Relaxed structures from a DFT study of an adatom of H on free-standing monolayer 2H-WS2

They can include metastable forms and reference structures, such as a clean host or a free molecule. Learned potentials proposed many of the starting structures, and made any amorphous part.

A slab (HS72W36, charge -2, net moment 1 μB), relaxed in r2SCAN+rVV10:
109
Lattice="19.0199 0 0 -9.5099 16.4717 0 0 0 19" pbc="T T F"
S 3.191 1.82 7.32
S 1.587 4.598 7.32
S -0.033 1.81 7.39
S 6.349 1.827 7.357
S 9.514 1.828 7.376
S 12.688 1.828 7.388
S 15.874 1.831 7.429
S -1.585 4.541 7.415
S 4.762 4.579 7.351
S 7.934 4.576 7.366
S 11.103 4.576 7.384
S 14.275 4.569 7.397
S -3.165 7.308 7.395
S -0.007 7.313 7.377
S 3.172 7.33 7.357
S 6.345 7.328 7.366
S 9.516 7.324 7.379
S 12.687 7.319 7.39
S -4.756 10.065 7.392
S -1.588 10.062 7.385
S 1.582 10.069 7.375
S 4.756 10.07 7.376
S 7.93 10.073 7.385
S 11.098 10.073 7.391
S -6.349 12.822 7.395
S -3.174 12.81 7.385
S -0.002 12.81 7.381
S 3.173 12.814 7.385
S 6.343 12.819 7.389
S 9.51 12.823 7.398
S -7.955 15.574 7.416
S -4.765 15.553 7.377
S -1.584 15.552 7.375
S 1.589 15.557 7.385
S 4.763 15.561 7.399
S 7.938 15.577 7.43
W 1.596 2.751 8.822
W 3.17 0.029 8.929
W 6.338 0.004 8.928
W 9.506 0 8.937
W 4.755 2.741 8.903
W 7.921 2.746 8.927
W 11.096 2.741 8.942
W 0.025 5.475 8.929
W 3.166 5.492 8.903
W 6.344 5.493 8.919
W 9.509 5.491 8.935
W 12.685 5.489 8.949
W -1.583 8.232 8.946
W 1.588 8.231 8.928
W 4.754 8.232 8.927
W 7.925 8.234 8.936
W 11.096 8.236 8.945
W -3.168 10.982 8.948
W -0.001 10.98 8.94
W 3.168 10.978 8.937
W 6.337 10.984 8.943
W -4.757 13.729 8.946
W -1.586 13.725 8.94
W 1.581 13.724 8.942
W -0.021 0.049 9.026
W 12.678 0.001 8.952
W -1.553 2.702 9.025
W 14.259 2.743 8.958
W 15.851 5.484 8.963
W -4.748 8.233 8.951
W -6.339 10.988 8.951
W 9.511 10.986 8.95
W 4.755 13.724 8.952
W 7.92 13.721 8.959
W 11.09 13.731 8.963
W 6.333 16.467 8.981
S 6.327 1.837 10.483
S 9.499 1.831 10.494
S 12.668 1.828 10.514
S 15.823 1.823 10.543
S 3.131 1.864 10.461
S 1.595 4.524 10.46
S -1.565 4.588 10.523
S 4.749 4.572 10.462
S 7.919 4.575 10.487
S 11.09 4.575 10.5
S 14.262 4.573 10.519
S -3.163 7.321 10.512
S 0.013 7.306 10.491
S 3.169 7.305 10.483
S 6.337 7.315 10.487
S 9.506 7.318 10.498
S 12.681 7.32 10.507
S -4.753 10.067 10.508
S -1.58 10.064 10.505
S 1.585 10.058 10.495
S 4.751 10.056 10.495
S 7.922 10.061 10.5
S 11.096 10.067 10.508
S -6.336 12.817 10.513
S -3.169 12.816 10.506
S -0.003 12.809 10.501
S 3.164 12.803 10.502
S 6.332 12.802 10.514
S 9.507 12.809 10.52
S 4.736 15.546 10.523
S 7.905 15.536 10.543
S -7.903 15.568 10.524
S -4.761 15.575 10.491
S -1.592 15.561 10.495
S 1.576 15.555 10.502
S -0.156 1.741 10.774
H 17.883 1.179 11.68

A slab (HS72W36, charge +1), relaxed in HSE06:
109
Lattice="18.9535 0 0 -9.4768 16.4142 0 0 0 19" pbc="T T F"
S 3.159 1.82 7.321
S 6.311 1.819 7.316
S 9.467 1.819 7.313
S 12.622 1.819 7.317
S 15.774 1.82 7.322
S -1.597 4.561 7.321
S 1.576 4.561 7.321
S 4.73 4.555 7.321
S 7.888 4.555 7.314
S 11.045 4.555 7.314
S 14.203 4.555 7.321
S -3.172 7.291 7.316
S -0.01 7.288 7.32
S 3.152 7.291 7.316
S 6.309 7.289 7.314
S 9.467 7.289 7.313
S 12.624 7.289 7.314
S -4.75 10.024 7.313
S -1.59 10.024 7.313
S 1.57 10.024 7.313
S 4.729 10.024 7.313
S 7.888 10.023 7.314
S 11.045 10.023 7.314
S -6.328 12.757 7.317
S -3.17 12.76 7.313
S -0.01 12.76 7.312
S 3.149 12.76 7.313
S 6.307 12.757 7.317
S 9.466 12.758 7.321
S -7.905 15.486 7.321
S -4.75 15.497 7.32
S -1.59 15.497 7.313
S 1.569 15.497 7.313
S 4.729 15.497 7.32
S 7.884 15.486 7.322
S -0.01 1.818 7.375
W 4.738 2.729 8.881
W 7.89 2.732 8.873
W 11.043 2.732 8.873
W 14.195 2.729 8.881
W 1.616 2.757 8.889
W 17.317 2.757 8.89
W -0.01 5.466 8.882
W 3.153 5.474 8.881
W 6.312 5.468 8.875
W 9.466 5.466 8.872
W 12.621 5.468 8.875
W 15.78 5.474 8.881
W -1.592 8.203 8.874
W 1.572 8.203 8.874
W 4.731 8.202 8.873
W 7.888 8.2 8.872
W 11.045 8.2 8.873
W 14.202 8.202 8.874
W -3.169 10.937 8.872
W -0.01 10.937 8.871
W 3.149 10.937 8.872
W 6.308 10.933 8.874
W 9.466 10.932 8.875
W 12.625 10.933 8.874
W -4.748 13.669 8.875
W -1.59 13.672 8.871
W 1.569 13.672 8.871
W 4.727 13.669 8.875
W 7.881 13.664 8.882
W 11.051 13.664 8.881
W -6.327 16.408 8.882
W -3.166 16.409 8.874
W -0.01 16.408 8.872
W 3.145 16.409 8.875
W 6.307 16.408 8.882
W 9.466 16.354 8.89
S -0.01 1.818 10.336
S 3.176 1.814 10.447
S 6.319 1.817 10.435
S 9.466 1.817 10.432
S 12.613 1.816 10.436
S 15.757 1.814 10.448
S -1.6 4.579 10.447
S 1.58 4.579 10.447
S 4.738 4.559 10.437
S 7.89 4.555 10.433
S 11.042 4.555 10.433
S 14.195 4.559 10.438
S -3.174 7.3 10.436
S -0.01 7.297 10.434
S 3.154 7.3 10.435
S 6.31 7.291 10.433
S 9.466 7.289 10.432
S 12.622 7.291 10.433
S -4.748 10.025 10.432
S -1.59 10.028 10.431
S 1.569 10.028 10.431
S 4.727 10.025 10.432
S 7.886 10.021 10.433
S 11.046 10.021 10.433
S 9.466 12.749 10.438
S -6.321 12.751 10.436
S -3.167 12.759 10.431
S -0.01 12.76 10.429
S 3.146 12.759 10.431
S 6.301 12.751 10.436
S -7.891 15.474 10.447
S -4.742 15.492 10.434
S -1.587 15.495 10.431
S 1.566 15.494 10.431
S 4.721 15.492 10.434
S 7.87 15.474 10.448
H -0.012 1.817 11.688

A slab (HS72W36, net moment 1 μB), relaxed in HSE06:
109
Lattice="18.9535 0 0 -9.4768 16.4142 0 0 0 19" pbc="T T F"
S -0.018 1.813 7.442
S 3.179 1.81 7.36
S 6.326 1.818 7.382
S 9.479 1.821 7.391
S 12.636 1.822 7.401
S 15.801 1.824 7.424
S -1.586 4.541 7.424
S 1.577 4.583 7.36
S 4.743 4.562 7.376
S 7.902 4.559 7.386
S 11.059 4.559 7.397
S 14.217 4.557 7.408
S -3.161 7.288 7.409
S -0.008 7.29 7.4
S 3.158 7.304 7.382
S 6.32 7.299 7.386
S 9.479 7.297 7.394
S 12.637 7.294 7.403
S -4.741 10.029 7.405
S -1.585 10.027 7.402
S 1.574 10.031 7.394
S 4.737 10.034 7.391
S 7.899 10.034 7.397
S 11.056 10.032 7.403
S -6.325 12.768 7.409
S -3.164 12.764 7.402
S -0.004 12.764 7.398
S 3.156 12.766 7.397
S 6.317 12.768 7.401
S 9.476 12.769 7.408
S -7.916 15.506 7.424
S -4.747 15.498 7.4
S -1.582 15.497 7.394
S 1.578 15.5 7.397
S 4.739 15.502 7.404
S 7.901 15.508 7.424
W 6.316 0 8.949
W 4.744 2.734 8.932
W 7.897 2.735 8.945
W 1.616 2.756 8.882
W 3.161 5.477 8.932
W 6.319 5.472 8.939
W 1.579 8.205 8.949
W 4.738 8.207 8.945
W 3.153 0.005 8.958
W 11.052 2.734 8.954
W 14.205 2.735 8.967
W 17.364 2.725 9.008
W 0.001 5.463 8.958
W 9.476 5.471 8.95
W 12.633 5.47 8.961
W 15.792 5.468 8.973
W -1.581 8.205 8.962
W 7.896 8.206 8.95
W 11.054 8.206 8.958
W 14.213 8.205 8.964
W -3.161 10.941 8.962
W -0.003 10.941 8.956
W 3.156 10.94 8.952
W 6.314 10.94 8.954
W 9.475 10.941 8.961
W 12.633 10.942 8.964
W -4.741 13.678 8.962
W -1.583 13.677 8.956
W 1.575 13.676 8.955
W 4.733 13.675 8.959
W 7.891 13.67 8.966
W 11.052 13.678 8.972
W -0.003 16.412 8.952
W 3.154 16.411 8.959
W 6.308 16.408 8.974
W 9.463 16.41 9.008
S 3.151 1.842 10.489
S 6.314 1.828 10.501
S 9.469 1.823 10.508
S 12.621 1.82 10.518
S 15.761 1.817 10.536
S 1.591 4.543 10.489
S -1.576 4.575 10.536
S 4.738 4.559 10.489
S 7.892 4.559 10.503
S 11.049 4.558 10.513
S 14.206 4.559 10.526
S -3.16 7.298 10.523
S 0.006 7.291 10.512
S 3.161 7.29 10.501
S 6.315 7.291 10.503
S 9.472 7.292 10.511
S 12.631 7.294 10.519
S -4.74 10.03 10.521
S -1.579 10.03 10.519
S 1.579 10.026 10.51
S 4.734 10.025 10.509
S 7.892 10.025 10.513
S 11.053 10.027 10.519
S -6.316 12.764 10.523
S -3.159 12.767 10.518
S -0.003 12.765 10.514
S 3.153 12.761 10.513
S 6.307 12.756 10.518
S 9.472 12.758 10.526
S -7.882 15.497 10.535
S -4.739 15.509 10.512
S -1.584 15.504 10.51
S 1.571 15.499 10.513
S 4.723 15.493 10.524
S 7.875 15.476 10.536
S -0.109 1.761 10.685
H 17.959 1.249 11.64

A slab (HS72W36, net moment 1 μB), relaxed in HSE06:
109
Lattice="18.9535 0 0 -9.4768 16.4142 0 0 0 19" pbc="T T F"
S -1.593 4.612 7.329
S -7.858 15.465 7.329
S 3.159 1.82 7.358
S 6.317 1.823 7.357
S 9.474 1.825 7.356
S 12.63 1.829 7.36
S 15.773 1.823 7.368
S 1.576 4.561 7.359
S 4.734 4.556 7.363
S 7.894 4.559 7.356
S 11.054 4.562 7.357
S 14.211 4.571 7.363
S -3.163 7.312 7.356
S 0.001 7.303 7.361
S 3.158 7.295 7.357
S 6.316 7.292 7.356
S 9.475 7.294 7.356
S 12.634 7.298 7.356
S -4.734 10.033 7.353
S -1.576 10.037 7.353
S 1.583 10.034 7.353
S 4.739 10.028 7.356
S 7.898 10.027 7.357
S 11.058 10.028 7.356
S -6.305 12.755 7.356
S -3.151 12.767 7.353
S 0.005 12.769 7.354
S 3.162 12.768 7.356
S 6.32 12.76 7.36
S 9.485 12.758 7.363
S -4.731 15.499 7.361
S -1.575 15.503 7.354
S 1.582 15.505 7.356
S 4.74 15.503 7.363
S 7.887 15.485 7.368
S -0.044 1.799 7.455
W 6.326 -0.001 8.914
W 9.477 0.001 8.914
W 12.634 0.001 8.917
W 4.74 2.728 8.919
W 7.895 2.737 8.915
W 11.049 2.739 8.915
W 14.2 2.744 8.922
W 1.617 2.756 8.92
W 17.28 2.86 8.928
W -3.156 5.499 8.921
W -0.009 5.48 8.92
W 3.154 5.475 8.919
W 6.317 5.471 8.916
W 9.473 5.471 8.914
W 12.63 5.478 8.916
W -4.74 8.217 8.914
W -1.581 8.22 8.915
W 1.582 8.214 8.914
W 4.738 8.205 8.914
W 7.895 8.204 8.914
W 11.055 8.206 8.914
W -6.31 10.936 8.914
W -3.154 10.946 8.912
W 0.004 10.946 8.912
W 3.16 10.943 8.913
W 6.318 10.935 8.915
W 9.48 10.935 8.916
W -7.872 13.667 8.921
W -4.728 13.67 8.915
W -1.574 13.68 8.912
W 1.582 13.68 8.913
W 4.739 13.677 8.917
W 7.897 13.662 8.922
W 9.539 16.272 8.928
W -6.315 16.402 8.92
W 6.311 16.41 8.925
S -0.049 1.796 10.324
S 3.169 1.816 10.482
S 6.323 1.821 10.475
S 9.473 1.824 10.472
S 12.623 1.827 10.476
S 15.759 1.824 10.484
S -1.592 4.63 10.517
S 1.578 4.571 10.481
S 4.739 4.559 10.473
S 7.895 4.559 10.473
S 11.051 4.562 10.473
S 14.206 4.576 10.476
S -3.164 7.32 10.476
S 0.002 7.31 10.471
S 3.159 7.3 10.474
S 6.317 7.294 10.473
S 9.475 7.294 10.472
S 12.633 7.301 10.473
S -4.732 10.034 10.474
S -1.575 10.039 10.472
S 1.581 10.036 10.472
S 4.737 10.028 10.472
S 7.898 10.025 10.473
S 11.06 10.026 10.473
S -6.299 12.75 10.476
S -3.149 12.766 10.472
S 0.004 12.769 10.471
S 3.159 12.765 10.472
S 6.315 12.754 10.476
S 9.487 12.751 10.476
S -7.842 15.456 10.517
S -4.724 15.496 10.471
S -1.574 15.501 10.472
S 1.579 15.502 10.473
S 4.733 15.499 10.476
S 7.88 15.472 10.483
H 0.021 1.833 11.671

A slab (HS72W36, charge -1), relaxed in HSE06:
109
Lattice="18.9535 0 0 -9.4768 16.4142 0 0 0 19" pbc="T T F"
S 3.191 1.808 7.328
S 1.583 4.595 7.327
S -0.038 1.802 7.413
S 6.332 1.82 7.366
S 9.485 1.823 7.385
S 12.645 1.823 7.4
S 15.819 1.825 7.442
S -1.579 4.525 7.427
S 4.751 4.567 7.358
S 7.91 4.562 7.376
S 11.068 4.56 7.394
S 14.228 4.555 7.409
S -3.153 7.282 7.408
S -0.004 7.292 7.386
S 3.163 7.309 7.366
S 6.326 7.305 7.376
S 9.486 7.3 7.39
S 12.644 7.295 7.401
S -4.737 10.032 7.401
S -1.581 10.03 7.395
S 1.579 10.036 7.384
S 4.742 10.039 7.385
S 7.904 10.04 7.394
S 11.061 10.038 7.401
S -6.326 12.778 7.408
S -3.161 12.766 7.395
S 0.001 12.767 7.39
S 3.162 12.771 7.393
S 6.322 12.775 7.4
S 9.48 12.779 7.409
S -7.926 15.52 7.427
S -4.743 15.5 7.386
S -1.575 15.499 7.384
S 1.585 15.503 7.393
S 4.747 15.507 7.408
S 7.91 15.523 7.442
W 1.6 2.748 8.816
W 3.163 0.024 8.936
W 6.32 0.003 8.935
W 9.477 0 8.944
W 4.744 2.736 8.908
W 7.899 2.736 8.934
W 0.023 5.462 8.936
W 3.162 5.476 8.908
W 6.324 5.475 8.925
W 9.481 5.473 8.943
W 1.583 8.208 8.935
W 4.74 8.208 8.934
W 7.901 8.21 8.943
W 0.002 10.943 8.948
W 3.159 10.942 8.944
W -1.578 13.68 8.948
W 1.579 13.678 8.949
W -0.019 0.036 9.039
W -1.558 2.7 9.039
W 11.057 2.734 8.95
W 14.21 2.735 8.968
W -3.154 5.463 8.973
W 12.641 5.471 8.959
W -4.732 8.207 8.959
W -1.573 8.206 8.954
W 11.061 8.209 8.954
W -6.315 10.948 8.959
W -3.156 10.944 8.956
W 6.317 10.944 8.95
W 9.479 10.948 8.959
W -7.902 13.687 8.973
W -4.735 13.684 8.954
W 4.736 13.678 8.959
W 7.895 13.674 8.968
W 3.157 16.413 8.959
W 6.308 16.408 8.989
S 6.307 1.831 10.486
S 9.469 1.825 10.501
S 12.623 1.822 10.518
S 15.762 1.816 10.549
S 3.12 1.862 10.457
S 1.593 4.506 10.457
S -1.555 4.579 10.533
S 4.736 4.558 10.466
S 7.893 4.56 10.491
S 11.053 4.56 10.507
S 14.213 4.56 10.526
S -3.15 7.298 10.517
S 0.017 7.284 10.496
S 3.16 7.282 10.486
S 6.317 7.291 10.491
S 9.476 7.294 10.504
S 12.638 7.297 10.514
S -4.734 10.033 10.515
S -1.572 10.032 10.511
S 1.583 10.025 10.5
S 4.736 10.024 10.501
S 7.896 10.028 10.507
S 11.059 10.032 10.514
S -6.311 12.773 10.517
S -3.155 12.772 10.511
S 0 12.766 10.506
S 3.154 12.76 10.508
S 6.31 12.756 10.518
S 9.476 12.765 10.526
S -7.868 15.513 10.533
S -4.739 15.522 10.496
S -1.583 15.508 10.5
S 1.571 15.501 10.508
S 4.72 15.491 10.529
S 7.874 15.478 10.549
S -0.173 1.723 10.794
H 17.809 1.162 11.673

A slab (HS72W36, charge +1), relaxed in rev-vdW-DF2:
109
Lattice="19.0394 0 0 -9.5197 16.4886 0 0 0 19" pbc="T T F"
S 3.184 1.834 7.297
S 6.35 1.834 7.294
S 9.52 1.833 7.29
S 12.69 1.834 7.294
S 15.856 1.834 7.298
S -1.594 4.587 7.297
S 1.594 4.587 7.298
S 4.763 4.582 7.298
S 7.934 4.582 7.291
S 11.105 4.582 7.291
S 14.277 4.581 7.298
S -3.177 7.329 7.293
S 0 7.326 7.297
S 3.177 7.33 7.293
S 6.349 7.328 7.29
S 9.52 7.328 7.289
S 12.691 7.328 7.29
S -4.761 10.075 7.29
S -1.587 10.075 7.289
S 1.588 10.075 7.29
S 4.761 10.076 7.29
S 7.934 10.075 7.29
S 11.105 10.074 7.29
S -6.347 12.82 7.293
S -3.174 12.824 7.289
S 0 12.824 7.289
S 3.175 12.824 7.29
S 6.347 12.821 7.294
S 9.52 12.821 7.298
S -7.93 15.562 7.297
S -4.761 15.573 7.297
S -1.587 15.574 7.29
S 1.587 15.574 7.29
S 4.761 15.573 7.297
S 7.93 15.562 7.298
S 0 1.832 7.35
W 3.173 0 8.876
W 6.35 0.001 8.869
W 9.52 0.001 8.866
W 12.69 0.001 8.869
W 15.866 0 8.876
W 4.77 2.749 8.876
W 14.269 2.748 8.876
W 1.635 2.775 8.883
W 7.936 2.751 8.868
W 11.103 2.751 8.868
W 17.404 2.775 8.884
W -3.179 5.504 8.875
W 0 5.496 8.876
W 3.179 5.504 8.875
W 6.351 5.499 8.87
W 9.52 5.497 8.867
W 12.688 5.499 8.87
W -1.589 8.246 8.868
W 1.59 8.246 8.868
W 4.764 8.245 8.867
W 7.934 8.244 8.867
W 11.105 8.244 8.866
W 14.276 8.245 8.867
W -3.174 10.992 8.865
W 0 10.992 8.865
W 3.174 10.992 8.866
W 6.347 10.988 8.868
W 9.52 10.987 8.869
W 12.692 10.988 8.867
W -7.928 13.731 8.875
W -4.759 13.737 8.868
W -1.587 13.741 8.865
W 1.587 13.741 8.865
W 4.76 13.737 8.869
W 7.929 13.731 8.876
W 9.52 16.433 8.883
S 0 1.831 10.34
S 6.358 1.831 10.447
S 9.52 1.832 10.443
S 12.681 1.831 10.448
S 4.77 4.586 10.449
S 7.937 4.582 10.445
S 11.103 4.582 10.445
S 14.269 4.586 10.449
S -3.179 7.339 10.447
S 0 7.335 10.445
S 3.179 7.339 10.447
S 6.35 7.331 10.445
S 9.52 7.328 10.443
S 12.69 7.331 10.444
S -4.759 10.076 10.443
S -1.587 10.079 10.442
S 1.587 10.079 10.442
S 4.76 10.076 10.443
S 7.933 10.072 10.445
S 11.107 10.072 10.444
S -6.34 12.814 10.447
S -3.171 12.823 10.442
S 0 12.824 10.44
S 3.171 12.823 10.442
S 6.34 12.814 10.447
S 9.52 12.812 10.449
S -4.754 15.569 10.445
S -1.584 15.571 10.442
S 1.584 15.571 10.443
S 4.754 15.569 10.445
S 3.2 1.828 10.459
S 15.839 1.829 10.459
S -1.597 4.605 10.459
S 1.597 4.605 10.459
S -7.917 15.551 10.459
S 7.917 15.551 10.459
H -0.001 1.83 11.711

A slab (HS162W81, charge +1), relaxed in r2SCAN+rVV10:
244
Lattice="28.5298 0 0 -14.2649 24.7075 0 0 0 19" pbc="T T F"
S 3.182 1.832 7.318
S 6.346 1.832 7.316
S 9.513 1.831 7.312
S 12.681 1.831 7.31
S 15.849 1.831 7.31
S 19.017 1.831 7.311
S 22.184 1.832 7.316
S 25.347 1.832 7.318
S -1.593 4.585 7.318
S 1.593 4.585 7.318
S 4.76 4.578 7.32
S 7.929 4.578 7.313
S 11.097 4.577 7.31
S 14.265 4.577 7.31
S 17.433 4.577 7.31
S 20.601 4.578 7.313
S 23.77 4.578 7.32
S -3.175 7.324 7.315
S 0 7.321 7.318
S 3.175 7.324 7.315
S 6.344 7.323 7.313
S 9.513 7.322 7.311
S 12.681 7.322 7.31
S 15.849 7.322 7.31
S 19.017 7.322 7.311
S 22.186 7.323 7.312
S -4.758 10.068 7.311
S -1.586 10.066 7.312
S 1.586 10.066 7.312
S 4.757 10.068 7.312
S 7.927 10.067 7.31
S 11.096 10.066 7.31
S 14.265 10.066 7.309
S 17.434 10.066 7.31
S 20.603 10.067 7.31
S -6.341 12.812 7.31
S -3.171 12.812 7.311
S 0 12.811 7.311
S 3.171 12.812 7.31
S 6.341 12.812 7.31
S 9.511 12.811 7.31
S 12.68 12.81 7.31
S 15.85 12.81 7.31
S 19.019 12.811 7.31
S -7.925 15.555 7.31
S -4.755 15.556 7.31
S -1.585 15.557 7.31
S 1.585 15.557 7.31
S 4.755 15.556 7.31
S 7.925 15.555 7.31
S 11.095 15.554 7.31
S 14.265 15.553 7.31
S 17.435 15.554 7.31
S -9.509 18.298 7.311
S -6.34 18.301 7.31
S -3.17 18.302 7.31
S 0 18.302 7.31
S 3.17 18.302 7.31
S 6.34 18.301 7.31
S 9.51 18.298 7.311
S 12.68 18.297 7.312
S 15.85 18.297 7.312
S -11.094 21.041 7.315
S -7.925 21.046 7.312
S -4.755 21.047 7.311
S -1.585 21.047 7.31
S 1.585 21.047 7.31
S 4.755 21.047 7.311
S 7.925 21.046 7.312
S 11.094 21.041 7.316
S 14.265 21.042 7.32
S -12.676 23.781 7.318
S -9.509 23.792 7.319
S -6.339 23.793 7.312
S -3.169 23.793 7.31
S 0 23.793 7.31
S 3.169 23.793 7.311
S 6.339 23.793 7.312
S 9.509 23.792 7.319
S 12.675 23.78 7.318
S 0 1.83 7.369
W 3.171 -0.001 8.884
W 6.344 0.001 8.878
W 9.512 0.001 8.874
W 12.681 0.001 8.873
W 15.849 0.001 8.873
W 19.018 0.001 8.874
W 22.185 0.001 8.878
W 25.358 -0.001 8.884
W 4.766 2.746 8.884
W 7.931 2.748 8.876
W 11.098 2.747 8.873
W 14.265 2.747 8.873
W 17.432 2.747 8.873
W 20.598 2.748 8.876
W 23.763 2.746 8.884
W 1.634 2.773 8.889
W 26.896 2.773 8.889
W -3.176 5.5 8.883
W 0 5.492 8.883
W 3.176 5.5 8.884
W 6.347 5.494 8.878
W 9.514 5.493 8.874
W 12.681 5.492 8.873
W 15.849 5.492 8.873
W 19.016 5.493 8.874
W 22.183 5.495 8.878
W -1.588 8.239 8.877
W 1.588 8.239 8.877
W 4.761 8.24 8.876
W 7.929 8.238 8.874
W 11.097 8.237 8.873
W 14.265 8.237 8.873
W 17.433 8.237 8.873
W 20.601 8.238 8.874
W 23.769 8.24 8.876
W -6.343 10.983 8.873
W -3.172 10.982 8.874
W 0 10.982 8.874
W 3.172 10.982 8.874
W 6.343 10.983 8.873
W 9.512 10.981 8.873
W 12.681 10.981 8.873
W 15.849 10.981 8.873
W 19.018 10.981 8.873
W -7.926 13.726 8.873
W -4.756 13.726 8.873
W -1.585 13.726 8.873
W 1.586 13.726 8.873
W 4.756 13.726 8.873
W 7.926 13.726 8.873
W 11.096 13.724 8.873
W 14.265 13.724 8.873
W 17.434 13.724 8.873
W -9.51 16.468 8.873
W -6.34 16.471 8.873
W -3.17 16.471 8.873
W 0 16.472 8.873
W 3.17 16.471 8.873
W 6.341 16.471 8.873
W 9.51 16.468 8.873
W 12.68 16.467 8.874
W 15.85 16.467 8.874
W -7.925 19.215 8.874
W -4.755 19.216 8.873
W -1.585 19.217 8.873
W 1.585 19.217 8.873
W 4.755 19.216 8.873
W 7.925 19.215 8.874
W 11.094 19.21 8.876
W 14.265 19.209 8.878
W 17.436 19.21 8.876
W -12.675 21.952 8.883
W -9.509 21.958 8.877
W -6.339 21.962 8.874
W -3.17 21.963 8.873
W 0 21.963 8.873
W 3.17 21.963 8.873
W 6.339 21.962 8.874
W 9.509 21.958 8.878
W 12.675 21.952 8.884
W 14.265 24.651 8.889
S -0.001 1.83 10.334
S 6.354 1.83 10.442
S 9.516 1.831 10.438
S 12.682 1.831 10.436
S 15.848 1.831 10.436
S 19.014 1.831 10.437
S 22.176 1.83 10.442
S 4.767 4.582 10.444
S 7.933 4.579 10.439
S 11.098 4.577 10.437
S 14.265 4.577 10.436
S 17.431 4.577 10.437
S 20.597 4.579 10.439
S 23.763 4.582 10.444
S -3.177 7.333 10.442
S 0 7.329 10.44
S 3.177 7.333 10.442
S 6.347 7.326 10.439
S 9.514 7.323 10.437
S 12.681 7.322 10.436
S 15.849 7.322 10.436
S 19.016 7.323 10.437
S 22.184 7.326 10.439
S -4.759 10.071 10.437
S -1.586 10.07 10.438
S 1.586 10.07 10.438
S 4.759 10.071 10.437
S 7.928 10.068 10.436
S 11.097 10.067 10.436
S 14.265 10.066 10.436
S 17.433 10.067 10.436
S 20.602 10.068 10.437
S -6.341 12.812 10.436
S -3.171 12.813 10.436
S 0 12.813 10.436
S 3.171 12.813 10.436
S 6.342 12.812 10.436
S 9.511 12.811 10.436
S 12.68 12.81 10.436
S 15.85 12.81 10.436
S 19.019 12.811 10.436
S -7.925 15.555 10.436
S -4.755 15.556 10.436
S -1.585 15.557 10.436
S 1.585 15.557 10.436
S 4.755 15.556 10.436
S 7.925 15.555 10.436
S 11.095 15.553 10.436
S 14.265 15.552 10.437
S 17.435 15.553 10.437
S -9.508 18.296 10.437
S -6.339 18.3 10.436
S -3.17 18.302 10.436
S 0 18.302 10.436
S 3.17 18.302 10.436
S 6.339 18.3 10.436
S 9.508 18.296 10.438
S 12.679 18.294 10.439
S 15.851 18.294 10.439
S -11.088 21.035 10.442
S -7.922 21.044 10.438
S -4.754 21.046 10.436
S -1.585 21.047 10.436
S 1.585 21.047 10.436
S 4.754 21.046 10.436
S 7.922 21.044 10.438
S 11.088 21.035 10.442
S 14.265 21.034 10.444
S -9.503 23.788 10.44
S -6.336 23.791 10.438
S -3.168 23.793 10.436
S 0 23.793 10.436
S 3.168 23.793 10.436
S 6.335 23.791 10.438
S 9.503 23.788 10.441
S 3.196 1.827 10.453
S 25.334 1.827 10.453
S -1.595 4.599 10.452
S 1.595 4.6 10.452
S -12.664 23.771 10.452
S 12.664 23.771 10.453
H -0.002 1.829 11.691

A slab (HS72W36, net moment 1 μB), relaxed in rev-vdW-DF2:
109
Lattice="19.0394 0 0 -9.5197 16.4886 0 0 0 19" pbc="T T F"
S 3.187 1.828 7.338
S 1.59 4.594 7.338
S 4.765 4.583 7.348
S -0.014 1.824 7.403
S 6.353 1.83 7.352
S 9.523 1.831 7.358
S 12.696 1.832 7.366
S 15.876 1.834 7.388
S -1.589 4.564 7.388
S 7.939 4.581 7.354
S 11.111 4.581 7.362
S 14.284 4.578 7.373
S -3.172 7.322 7.373
S -0.004 7.321 7.368
S 3.174 7.335 7.352
S 6.35 7.333 7.354
S 9.524 7.331 7.36
S 12.696 7.328 7.367
S -4.761 10.076 7.369
S -1.589 10.074 7.367
S 1.584 10.076 7.36
S 4.76 10.08 7.358
S 7.936 10.08 7.362
S 11.108 10.079 7.367
S -6.352 12.829 7.374
S -3.177 12.824 7.367
S -0.002 12.823 7.363
S 3.173 12.826 7.362
S 6.348 12.827 7.366
S 9.521 12.83 7.373
S -7.948 15.579 7.388
S -4.768 15.573 7.368
S -1.588 15.57 7.36
S 1.588 15.572 7.362
S 4.763 15.575 7.37
S 7.939 15.58 7.388
W 3.167 0.011 8.943
W 6.346 0.002 8.934
W 9.518 0 8.935
W 12.691 -0.001 8.942
W 4.767 2.749 8.923
W 7.934 2.749 8.93
W 11.105 2.748 8.937
W 14.273 2.748 8.948
W 1.614 2.764 8.886
W 0.007 5.486 8.943
W 3.178 5.502 8.923
W 6.35 5.498 8.926
W 9.521 5.497 8.933
W 12.693 5.496 8.943
W -4.76 8.244 8.945
W -1.586 8.243 8.944
W 1.589 8.243 8.934
W 4.761 8.245 8.93
W 7.934 8.245 8.934
W 11.107 8.245 8.94
W -6.347 10.993 8.945
W -3.173 10.992 8.943
W -0.001 10.991 8.938
W 3.172 10.991 8.935
W 6.345 10.991 8.937
W 9.52 10.992 8.943
W -4.76 13.742 8.944
W -1.588 13.74 8.938
W 1.585 13.74 8.937
W 4.758 13.739 8.942
W 7.93 13.735 8.949
W 19.029 0.001 8.988
W 17.448 2.738 8.988
W -3.173 5.493 8.955
W -7.936 13.742 8.955
W 6.341 16.485 8.958
S 3.169 1.85 10.499
S 6.346 1.836 10.506
S 9.516 1.833 10.509
S 12.682 1.83 10.518
S 15.84 1.827 10.537
S -1.583 4.594 10.537
S 1.6 4.567 10.499
S 4.764 4.582 10.497
S 7.932 4.581 10.505
S 11.102 4.58 10.513
S 14.273 4.581 10.525
S -3.173 7.332 10.522
S 0.007 7.324 10.513
S 3.177 7.326 10.506
S 6.347 7.327 10.505
S 9.518 7.327 10.511
S 12.691 7.329 10.518
S -4.759 10.077 10.519
S -1.584 10.077 10.518
S 1.588 10.074 10.511
S 4.758 10.073 10.509
S 7.931 10.073 10.513
S 11.106 10.074 10.518
S -6.343 12.824 10.522
S -3.172 12.826 10.518
S -0.001 12.824 10.513
S 3.169 12.821 10.513
S 6.339 12.816 10.519
S 9.517 12.818 10.525
S -7.919 15.569 10.537
S -4.76 15.581 10.513
S -1.589 15.575 10.511
S 1.581 15.571 10.513
S 4.748 15.566 10.524
S 7.916 15.553 10.537
S -0.094 1.778 10.662
H 18.047 1.259 11.662
